Relaxed structures: Fm-3m VN(100) on Pna21 BiInO3(010)

6 cells of VN(100) on 1 of BiInO3(010), with [011] along [100]; the film is strained by +3.0% and −4.3% in the plane and +0.5% along its normal. The learned potential PET-MAD placed the film on the substrate, for up to three pairs of terminations. DFT then relaxed up to 6 Å on each side of the interface, with the rest of the substrate held and the rest of the film rigid, and the same atoms of each slab alone.

The interface (14 Bi, 14 In, 36 N, 42 O and 36 V atoms), relaxed in r2SCAN+rVV10:
142
Lattice="5.9716 0 0 0 8.3225 0 0 0 44.8" pbc="T T F"
O 4.521 7.03 6.944
O 4.237 1.939 7.088
O 5.772 4.326 7.463
Bi 3.586 3.946 7.648
Bi 3.062 8.303 7.614
In 0.149 6.371 8.007
In 0.108 2.243 8.059
O 0.465 0.245 8.643
O 2.163 6.227 8.603
O 1.917 2.888 8.867
O 4.623 3.124 9.535
O 3.402 0.262 9.792
O 5.121 6.324 9.916
In 3.037 6.462 10.545
In 2.985 2.256 10.604
Bi 5.676 0.025 10.686
Bi 0.399 4.254 10.665
O 2.676 4.474 11.303
O 0.992 2.202 11.51
O 1.297 7.114 11.706
O 4.215 7.118 12.325
O 3.966 2.22 12.522
O 5.694 4.45 12.776
Bi 2.635 0.013 13.426
In 5.971 2.306 13.421
Bi 3.336 4.175 13.412
In 0.001 6.467 13.417
O 0.278 0.289 14.062
O 2.005 6.381 14.316
O 1.757 2.957 14.513
O 4.743 2.957 15.134
O 4.991 6.381 15.331
O 3.264 0.289 15.585
Bi 5.621 0.013 16.221
In 2.985 2.306 16.226
Bi 0.35 4.175 16.235
In 2.987 6.467 16.23
O 2.708 4.45 16.871
O 0.981 2.22 17.125
O 1.229 7.118 17.322
O 4.215 7.118 17.943
O 3.966 2.22 18.14
O 5.694 4.45 18.394
Bi 2.635 0.013 19.044
In 5.971 2.306 19.039
Bi 3.336 4.175 19.03
In 0.001 6.467 19.035
O 0.278 0.289 19.68
O 2.005 6.381 19.935
O 1.757 2.957 20.131
O 4.739 2.988 20.761
O 4.965 6.343 20.955
O 3.245 0.274 21.18
In 2.99 2.297 21.825
Bi 0.346 4.212 21.785
In 2.928 6.525 21.882
Bi 5.662 8.281 21.859
O 1.012 2.167 22.648
O 2.731 4.478 22.561
O 1.168 7.069 23.016
O 4.225 7.146 23.546
O 4.06 1.947 23.651
O 5.733 4.348 23.905
In 0.142 2.332 24.538
Bi 3.307 4.393 24.673
Bi 3.346 0.267 24.818
In 0.141 6.346 24.821
O 5.358 0.57 25.528
O 1.903 2.941 25.53
O 2.186 6.078 25.539
N 0.605 4.613 27.446
N 3.655 4.603 27.441
N 3.624 1.84 27.509
N 0.62 1.861 27.543
V 1.929 3.179 27.539
V 2.269 5.935 27.501
N 0.77 7.417 27.515
N 3.735 7.407 27.487
V 5.288 0.536 27.596
V 5.333 6.087 27.609
V 4.995 3.28 27.744
V 2.193 0.407 27.758
V 3.781 1.881 29.509
V 0.846 4.66 29.485
V 3.633 4.68 29.499
V 3.56 7.268 29.459
V 0.511 7.528 29.532
N 5.047 0.457 29.647
V 0.643 1.797 29.569
N 2.199 3.201 29.601
N 5.156 6.008 29.639
N 2.112 6.054 29.598
N 2.183 0.463 29.665
N 5.2 3.302 29.66
N 0.796 4.629 31.637
N 3.577 4.64 31.642
N 0.602 1.846 31.677
N 3.688 1.895 31.664
N 0.633 7.424 31.663
N 3.668 7.378 31.656
V 2.18 0.498 31.768
V 5.01 0.455 31.773
V 2.162 3.112 31.759
V 5.181 3.447 31.773
V 5.203 5.843 31.753
V 2.17 6.135 31.793
N 2.147 0.477 33.733
N 5.133 0.477 33.733
V 0.654 1.865 33.733
V 3.64 1.865 33.733
N 2.147 3.252 33.733
N 5.133 3.252 33.733
V 0.654 4.639 33.733
V 3.64 4.639 33.733
N 2.147 6.026 33.733
N 5.133 6.026 33.733
V 0.654 7.413 33.733
V 3.64 7.413 33.733
N 0.658 1.86 35.769
N 3.643 1.86 35.769
N 0.658 4.634 35.769
N 3.643 4.634 35.769
N 0.658 7.409 35.769
N 3.643 7.409 35.769
V 2.149 0.472 35.889
V 5.135 0.472 35.889
V 2.149 3.246 35.889
V 5.135 3.246 35.889
V 2.149 6.02 35.889
V 5.135 6.02 35.889
V 0.648 1.865 37.691
V 3.634 1.865 37.691
V 0.648 4.639 37.691
V 3.634 4.639 37.691
V 0.648 7.413 37.691
V 3.634 7.413 37.691
N 2.145 0.48 37.938
N 5.131 0.48 37.938
N 2.145 3.254 37.938
N 5.131 3.254 37.938
N 2.145 6.028 37.938
N 5.131 6.028 37.938

The strained slab of Fm-3m VN(100) alone (36 N and 36 V atoms), relaxed in r2SCAN+rVV10:
72
Lattice="5.9716 0 0 0 8.3225 0 0 0 24" pbc="T T F"
N 3.574 4.623 6.716
N 0.455 7.366 6.73
N 3.438 7.429 6.715
N 0.548 1.843 6.759
N 3.504 1.865 6.804
N 0.532 4.627 6.751
V 1.882 0.413 7.002
V 4.923 0.459 7.03
V 5.139 3.193 7.018
V 2.132 3.326 7.011
V 2.015 5.984 7.024
V 4.907 6.064 6.985
V 0.434 4.562 8.811
V 3.485 4.664 8.821
V 3.548 7.278 8.821
V 0.54 7.535 8.8
N 2.087 0.455 8.927
V 0.513 1.737 8.855
V 3.437 1.958 8.854
N 1.95 3.261 8.94
N 1.939 6.014 8.943
N 5.048 6.009 8.918
N 4.909 0.462 8.957
N 4.972 3.21 8.958
N 0.581 1.843 10.961
N 3.366 1.852 10.963
N 0.45 4.6 10.96
N 3.545 4.625 10.961
N 0.514 7.428 10.954
N 3.542 7.362 10.96
V 2.043 0.338 11.1
V 4.945 0.627 11.067
V 4.938 3.037 11.092
V 1.961 3.389 11.096
V 1.989 5.959 11.072
V 5.118 6.034 11.097
N 2.008 0.459 13.042
N 4.993 0.459 13.042
V 0.515 1.846 13.042
V 3.501 1.846 13.042
N 2.008 3.233 13.042
N 4.993 3.233 13.042
V 0.515 4.621 13.042
V 3.501 4.621 13.042
N 2.008 6.008 13.042
N 4.993 6.008 13.042
V 0.515 7.395 13.042
V 3.501 7.395 13.042
N 0.519 1.842 15.078
N 3.504 1.842 15.078
N 0.519 4.616 15.078
N 3.504 4.616 15.078
N 0.519 7.39 15.078
N 3.504 7.39 15.078
V 2.01 0.454 15.198
V 4.996 0.454 15.198
V 2.01 3.228 15.198
V 4.996 3.228 15.198
V 2.01 6.002 15.198
V 4.996 6.002 15.198
V 0.509 1.847 17
V 3.495 1.847 17
V 0.509 4.621 17
V 3.495 4.621 17
V 0.509 7.395 17
V 3.495 7.395 17
N 2.006 0.462 17.247
N 4.992 0.462 17.247
N 2.006 3.236 17.247
N 4.992 3.236 17.247
N 2.006 6.01 17.247
N 4.992 6.01 17.247
